Relaxed structures: In0.5625Ga0.4375As0.0625P0.75Sb0.1875/In0.9375Al0.0625As on InP(001)

Each layer is strained to the substrate's lattice, and an alloy is one quasirandom cell.

Bulk In0.5625Ga0.4375As0.0625P0.75Sb0.1875, strained in its (001) plane (1 As, 7 Ga, 9 In, 12 P and 3 Sb atoms), relaxed in r2SCAN+rVV10:
32
Lattice="8.3226 0 0 0 8.3226 0 0 0 11.5019" pbc="T T T"
In 4.227 4.167 0.514
In 8.252 4.199 0.541
In 0.026 8.283 0.718
Ga 4.157 8.308 0.677
P 6.114 0.016 2.004
P 6.211 4.119 2.071
P 2.236 8.246 2.124
Sb 2.112 4.244 2.228
In 6.064 6.262 3.456
In 6.172 2.028 3.579
Ga 2.31 6.417 3.618
In 2.139 1.925 3.733
Sb 0.077 6.309 4.913
P 8.272 1.991 5.04
P 4.122 6.304 5.141
P 4.204 2.043 5.245
Ga 4.194 4.196 6.409
In 8.249 4.063 6.472
Ga 4.161 8.312 6.567
In 0.002 0.066 6.672
P 6.119 8.244 7.924
P 2.195 0.02 8.017
As 6.107 4.264 7.955
Sb 2.178 4.141 8.054
Ga 6.18 6.35 9.328
In 6.179 2.01 9.363
Ga 2.123 6.402 9.412
Ga 2.147 1.917 9.458
P 8.287 6.31 10.578
P 0.086 2.019 10.69
P 4.181 6.391 10.715
P 4.079 1.922 10.815

A superlattice of the two layers (1 Al, 25 As, 9 Ga, 38 In, 18 P and 5 Sb atoms), relaxed in r2SCAN:
96
Lattice="8.3226 0 0 0 8.3226 0 0 0 36.0012" pbc="T T T"
In 4.267 4.103 0.547
Ga 4.156 0.013 0.695
In 8.216 4.164 0.698
In 0.049 8.298 0.791
P 6.11 0.03 2.037
P 6.178 4.111 2.186
P 2.258 8.276 2.169
Sb 2.151 4.218 2.265
In 6.051 6.285 3.504
In 6.165 2.01 3.649
Ga 2.328 6.413 3.628
In 2.15 1.931 3.8
Sb 0.09 6.315 4.92
P 8.276 1.99 5.084
P 4.114 6.31 5.177
P 4.205 2.039 5.304
Ga 4.197 4.201 6.438
In 8.254 4.076 6.488
Ga 4.158 8.309 6.599
In 0.008 0.057 6.697
P 6.119 8.242 7.935
P 2.199 0.02 8.035
As 6.112 4.27 7.966
Sb 2.181 4.144 8.073
Ga 6.177 6.352 9.331
In 6.172 2.013 9.361
Ga 2.131 6.407 9.418
Ga 2.154 1.916 9.466
P 8.286 6.319 10.55
P 0.083 2.015 10.665
P 4.185 6.393 10.722
P 4.082 1.925 10.829
In 4.217 4.174 12.025
In 8.252 4.204 11.981
In 0.012 8.283 12.186
Ga 4.165 8.305 12.188
P 6.135 0.015 13.513
P 6.238 4.13 13.522
P 2.204 8.239 13.589
Sb 2.07 4.259 13.694
In 6.118 6.238 14.939
In 6.223 2.067 15.039
Ga 2.242 6.423 15.093
In 2.092 1.926 15.162
Sb 0.07 6.306 16.509
P 4.111 6.28 16.513
P 8.287 2.031 16.558
P 4.189 2.067 16.578
In 4.176 0.002 18.049
In 4.124 4.18 17.996
In 0.026 4.047 18.086
In 8.286 0.122 18.208
As 6.212 4.159 19.581
As 2.115 0.048 19.663
As 6.185 0.019 19.697
As 2.103 4.122 19.653
In 6.198 2.123 21.214
In 2.076 6.245 21.168
In 6.241 6.215 21.183
In 2.12 2.085 21.288
As 4.157 6.237 22.743
As 8.321 6.24 22.739
As 8.29 2.087 22.776
As 4.192 2.09 22.858
In 8.294 4.18 24.33
In 8.29 8.307 24.326
In 4.185 4.205 24.364
In 4.191 8.283 24.356
As 2.069 4.166 25.857
As 2.07 8.318 25.863
As 6.249 4.267 25.961
As 6.251 8.213 25.969
In 2.076 2.088 27.409
In 6.246 2.083 27.412
In 2.074 6.234 27.423
Al 6.247 6.234 27.422
As 4.262 6.226 28.868
As 8.22 6.211 28.877
As 0.004 2.1 28.974
As 4.158 2.087 28.961
In 0.001 8.287 30.447
In 4.193 4.18 30.505
In 8.295 4.185 30.538
In 4.167 8.293 30.464
As 2.075 8.28 32.016
As 6.255 8.317 32.001
As 2.098 4.185 32.062
As 6.229 4.155 32.134
In 6.262 2.009 33.628
In 2.078 2.054 33.572
In 6.229 6.301 33.619
In 2.102 6.251 33.655
As 4.153 1.92 35.152
As 0.025 2.046 35.187
As 8.309 6.259 35.171
As 4.183 6.356 35.227
